Relaxed structures from a DFT study of SF6 adsorbed on α-cristobalite SiO2(101) with 4.9 Si-CH3 per nm²

They can include metastable forms and reference structures, such as a clean host or a free molecule. Learned potentials proposed many of the starting structures, and made any amorphous part.

A slab (C8F6H32O56SSi32), relaxed in r2SCAN+rVV10 with the first 40 atoms held:
135
Lattice="12.8567 0 0 -2.0524 12.6918 0 0 0 30" pbc="T T F"
H 7.08 2.814 5
H 3.353 5.987 5
H -0.375 9.16 5
H 8.755 12.333 5
H 1.73 0.184 5.474
H 10.859 3.357 5.474
H 7.132 6.53 5.474
H 3.405 9.703 5.474
O 5.86 1.102 6.332
O 2.133 4.275 6.332
O 11.262 7.448 6.332
O 7.535 10.621 6.332
Si 6.589 2.542 6.355
Si 2.862 5.715 6.355
Si -0.866 8.888 6.355
Si 8.264 12.061 6.355
Si 2.254 0.294 6.843
O 9.267 0.518 6.773
Si 11.383 3.467 6.843
O 5.539 3.691 6.773
Si 7.656 6.64 6.843
O 1.812 6.864 6.773
Si 3.929 9.813 6.843
O 10.941 10.037 6.773
O 0 2.816 6.898
O 9.129 5.989 6.898
O 5.402 9.162 6.898
O 1.675 12.335 6.898
Si 5.232 0.017 7.345
O 2.383 1.84 7.29
Si 1.505 3.19 7.345
O 11.512 5.013 7.29
Si 10.634 6.363 7.345
O 7.785 8.186 7.29
Si 6.907 9.536 7.345
O 4.058 11.358 7.29
O 7.806 2.577 7.414
O 4.078 5.75 7.414
O 0.351 8.923 7.414
O 9.48 12.096 7.414
Si 9.103 1.72 7.842
Si 5.375 4.893 7.841
Si 1.648 8.065 7.841
Si 10.778 11.239 7.841
O 10.408 2.673 7.865
O 6.681 5.845 7.865
O 2.953 9.018 7.865
O -0.774 12.191 7.865
O 5.275 0.631 8.842
O 1.551 3.807 8.841
O 10.674 6.977 8.843
O 6.949 10.151 8.842
O 8.894 1.124 9.324
O 5.16 4.292 9.32
O 1.436 7.465 9.321
O 10.566 10.637 9.32
Si 4.745 0.354 10.34
Si 1.021 3.528 10.339
Si 10.15 6.699 10.344
Si 6.42 9.872 10.341
O 0.271 2.1 10.355
O 9.409 5.266 10.367
O 5.673 8.443 10.361
O 1.944 11.618 10.363
O 11.01 0.589 10.821
Si 9.545 1.265 10.794
O 3.71 1.515 10.771
O 7.282 3.76 10.805
Si 5.817 4.438 10.786
O -0.015 4.688 10.772
O 3.554 6.93 10.815
Si 2.09 7.611 10.789
O 9.112 7.855 10.78
O -0.173 10.103 10.816
Si -1.636 10.784 10.788
O 5.381 11.028 10.773
O 9.691 2.812 11.248
O 5.97 5.988 11.226
O 2.244 9.161 11.227
O -1.482 12.335 11.224
Si 12.502 0.975 11.342
Si 8.765 4.146 11.348
Si 5.042 7.318 11.344
Si 1.315 10.491 11.345
O 5.96 0.387 11.411
O 2.234 3.559 11.413
O 11.367 6.735 11.412
O 7.635 9.905 11.411
O 8.578 0.502 11.835
O 4.853 3.684 11.837
O 1.125 6.858 11.84
O 10.253 10.032 11.836
Si 3.552 2.715 11.855
Si -0.175 5.888 11.856
Si 8.952 9.062 11.858
Si 5.222 12.229 11.855
C 12.426 1.555 13.091
C 8.649 4.732 13.092
H 7.928 5.549 13.15
C 4.956 7.889 13.097
C 1.232 11.063 13.098
H 11.604 2.264 13.202
H 4.109 8.567 13.221
H 0.412 11.775 13.212
H 0.485 2.053 13.412
H 5.855 8.42 13.414
H 2.148 11.553 13.427
H 9.598 5.092 13.491
C 3.386 2.084 13.578
C -0.348 5.253 13.576
C 8.783 8.447 13.585
C 5.042 11.603 13.578
H 2.584 1.353 13.679
H 8.29 3.926 13.734
H 11.711 4.516 13.668
H 7.951 7.753 13.705
H 4.27 10.839 13.661
H 12.238 0.715 13.762
H 4.806 7.04 13.767
H 1.037 10.218 13.763
H 4.318 1.604 13.882
H 0.584 4.776 13.887
H 9.697 7.929 13.883
H 5.985 11.165 13.913
H 3.191 2.905 14.271
H -0.555 6.07 14.271
H 8.632 9.281 14.273
H 4.792 12.418 14.26
F 9.162 1.466 14.543
F 10.526 2.789 15.704
F 10.627 0.577 15.965
S 9.489 1.66 16.068
F 8.35 2.743 16.176
F 8.451 0.534 16.434
F 9.816 1.855 17.595

A slab (C8F6H32O56SSi32), relaxed in r2SCAN+rVV10 with the first 40 atoms held:
135
Lattice="12.8567 0 0 -2.0524 12.6918 0 0 0 30" pbc="T T F"
H 7.08 2.814 5
H 3.353 5.987 5
H -0.375 9.16 5
H 8.755 12.333 5
H 1.73 0.184 5.474
H 10.859 3.357 5.474
H 7.132 6.53 5.474
H 3.405 9.703 5.474
O 5.86 1.102 6.332
O 2.133 4.275 6.332
O 11.262 7.448 6.332
O 7.535 10.621 6.332
Si 6.589 2.542 6.355
Si 2.862 5.715 6.355
Si -0.866 8.888 6.355
Si 8.264 12.061 6.355
Si 2.254 0.294 6.843
O 9.267 0.518 6.773
Si 11.383 3.467 6.843
O 5.539 3.691 6.773
Si 7.656 6.64 6.843
O 1.812 6.864 6.773
Si 3.929 9.813 6.843
O 10.941 10.037 6.773
O 0 2.816 6.898
O 9.129 5.989 6.898
O 5.402 9.162 6.898
O 1.675 12.335 6.898
Si 5.232 0.017 7.345
O 2.383 1.84 7.29
Si 1.505 3.19 7.345
O 11.512 5.013 7.29
Si 10.634 6.363 7.345
O 7.785 8.186 7.29
Si 6.907 9.536 7.345
O 4.058 11.358 7.29
O 7.806 2.577 7.414
O 4.078 5.75 7.414
O 0.351 8.923 7.414
O 9.48 12.096 7.414
Si 9.103 1.72 7.84
Si 5.375 4.893 7.841
Si 1.648 8.066 7.84
Si 10.778 11.239 7.841
O 10.408 2.672 7.866
O 6.68 5.845 7.865
O 2.953 9.018 7.865
O -0.774 12.192 7.865
O 5.279 0.634 8.841
O 1.546 3.804 8.843
O 10.676 6.979 8.842
O 6.95 10.151 8.842
O 8.887 1.119 9.319
O 5.163 4.292 9.321
O 1.436 7.463 9.319
O 10.57 10.643 9.323
Si 4.748 0.355 10.338
Si 1.02 3.527 10.343
Si 10.147 6.699 10.34
Si 6.419 9.873 10.339
O 0.276 2.095 10.367
O 9.4 5.269 10.358
O 5.669 8.444 10.36
O 1.945 11.619 10.351
O 11.008 0.585 10.805
Si 9.544 1.265 10.786
O 3.712 1.515 10.771
O 7.281 3.757 10.815
Si 5.818 4.438 10.789
O -0.017 4.685 10.777
O 3.554 6.929 10.816
Si 2.091 7.611 10.787
O 9.107 7.854 10.774
O -0.172 10.108 10.824
Si -1.637 10.785 10.793
O 5.384 11.033 10.771
O 9.698 2.815 11.225
O 5.971 5.989 11.226
O 2.246 9.163 11.22
O -1.49 12.333 11.243
Si 12.492 0.973 11.346
Si 8.77 4.145 11.343
Si 5.042 7.318 11.344
Si 1.321 10.495 11.34
O 5.959 0.384 11.413
O 2.236 3.562 11.412
O 11.361 6.732 11.412
O 7.633 9.904 11.411
O 8.579 0.512 11.836
O 4.852 3.685 11.84
O 1.122 6.862 11.837
O 10.251 10.023 11.833
Si 3.552 2.715 11.856
Si -0.177 5.89 11.857
Si 8.949 9.057 11.855
Si 5.226 12.233 11.855
C 12.378 1.554 13.092
C 8.686 4.721 13.094
C 4.958 7.893 13.095
C 1.255 11.075 13.089
H 11.633 2.349 13.16
H 7.847 5.409 13.212
H 4.136 8.602 13.208
H 0.441 11.792 13.205
H 9.59 5.241 13.412
H 5.873 8.387 13.422
H 2.177 11.563 13.407
H 0.463 1.941 13.481
C 3.377 2.081 13.576
C -0.344 5.27 13.582
C 8.772 8.435 13.579
C 5.065 11.604 13.578
H 12.05 0.736 13.737
H 2.575 1.349 13.668
H 11.689 4.566 13.697
H 7.993 7.678 13.668
H 4.267 10.869 13.683
H 8.523 3.875 13.765
H 4.767 7.049 13.762
H 1.063 10.235 13.76
H 4.307 1.599 13.886
H 0.575 4.762 13.88
H 9.712 7.99 13.911
H 6.001 11.129 13.881
H 3.176 2.899 14.271
H -0.506 6.101 14.273
H 8.531 9.254 14.261
H 4.868 12.425 14.271
F 11.025 10.775 14.524
F -0.869 12.453 15.626
S -1.673 11.162 16.039
F 9.837 11.979 15.971
F -0.329 10.346 16.111
F 10.379 9.874 16.454
F -1.517 11.552 17.555

A slab (C8F6H32O56SSi32), relaxed in r2SCAN+rVV10 with the first 40 atoms held:
135
Lattice="12.8567 0 0 -2.0524 12.6918 0 0 0 30" pbc="T T F"
H 7.08 2.814 5
H 3.353 5.987 5
H -0.375 9.16 5
H 8.755 12.333 5
H 1.73 0.184 5.474
H 10.859 3.357 5.474
H 7.132 6.53 5.474
H 3.405 9.703 5.474
O 5.86 1.102 6.332
O 2.133 4.275 6.332
O 11.262 7.448 6.332
O 7.535 10.621 6.332
Si 6.589 2.542 6.355
Si 2.862 5.715 6.355
Si -0.866 8.888 6.355
Si 8.264 12.061 6.355
Si 2.254 0.294 6.843
O 9.267 0.518 6.773
Si 11.383 3.467 6.843
O 5.539 3.691 6.773
Si 7.656 6.64 6.843
O 1.812 6.864 6.773
Si 3.929 9.813 6.843
O 10.941 10.037 6.773
O 0 2.816 6.898
O 9.129 5.989 6.898
O 5.402 9.162 6.898
O 1.675 12.335 6.898
Si 5.232 0.017 7.345
O 2.383 1.84 7.29
Si 1.505 3.19 7.345
O 11.512 5.013 7.29
Si 10.634 6.363 7.345
O 7.785 8.186 7.29
Si 6.907 9.536 7.345
O 4.058 11.358 7.29
O 7.806 2.577 7.414
O 4.078 5.75 7.414
O 0.351 8.923 7.414
O 9.48 12.096 7.414
Si 9.103 1.719 7.841
Si 5.376 4.893 7.841
Si 1.648 8.066 7.84
Si 10.777 11.239 7.841
O 10.408 2.672 7.865
O 6.681 5.846 7.865
O 2.954 9.018 7.865
O -0.774 12.191 7.865
O 5.275 0.633 8.842
O 1.549 3.805 8.842
O 10.68 6.981 8.841
O 6.948 10.151 8.842
O 8.891 1.117 9.32
O 5.167 4.297 9.323
O 1.433 7.465 9.32
O 10.566 10.638 9.321
Si 4.746 0.352 10.34
Si 1.019 3.526 10.34
Si 10.151 6.7 10.339
Si 6.424 9.871 10.342
O 0.27 2.097 10.36
O 9.402 5.271 10.352
O 5.682 8.439 10.363
O 1.947 11.614 10.358
O 11.01 0.584 10.815
Si 9.546 1.264 10.787
O 3.707 1.507 10.776
O 7.284 3.762 10.82
Si 5.819 4.438 10.793
O -0.017 4.685 10.772
O 3.555 6.932 10.804
Si 2.091 7.611 10.785
O 9.115 7.859 10.773
O -0.172 10.103 10.813
Si -1.636 10.783 10.789
O 5.385 11.027 10.78
O 9.7 2.815 11.222
O 5.965 5.986 11.245
O 2.243 9.16 11.226
O -1.483 12.334 11.227
Si 12.498 0.972 11.343
Si 8.776 4.148 11.339
Si 5.039 7.319 11.345
Si 1.316 10.491 11.342
O 5.961 0.385 11.411
O 2.233 3.558 11.411
O 11.364 6.73 11.412
O 7.64 9.907 11.411
O 8.579 0.512 11.836
O 4.851 3.676 11.833
O 1.127 6.856 11.836
O 10.256 10.029 11.839
Si 3.549 2.711 11.856
Si -0.174 5.887 11.855
Si 8.955 9.06 11.856
Si 5.226 12.234 11.857
C 12.413 1.547 13.094
C 8.703 4.728 13.088
C 4.924 7.906 13.088
H 4.19 8.712 13.149
C 1.23 11.067 13.093
H 11.594 2.26 13.206
H 7.887 5.444 13.201
H 0.39 11.754 13.211
H 0.474 2.038 13.423
H 9.623 5.217 13.41
H 2.134 11.588 13.411
H 5.869 8.281 13.482
C 3.372 2.091 13.581
C -0.338 5.259 13.579
C 8.781 8.428 13.577
C 5.058 11.619 13.585
H 2.596 1.332 13.672
H 11.718 4.527 13.683
H 4.58 7.095 13.733
H 7.981 7.694 13.67
H 4.231 10.92 13.704
H 12.218 0.704 13.761
H 8.509 3.888 13.758
H 1.068 10.221 13.765
H 4.315 1.65 13.914
H 0.596 4.78 13.882
H 9.712 7.948 13.888
H 5.976 11.106 13.882
H 3.13 2.911 14.261
H -0.532 6.081 14.271
H 8.578 9.247 14.271
H 4.903 12.453 14.273
F 5.546 4.564 14.527
F 6.685 6.111 15.653
F 7.052 3.949 16.048
S 5.783 4.881 16.048
F 4.513 5.813 16.053
F 4.882 3.653 16.446
F 6.02 5.2 17.571
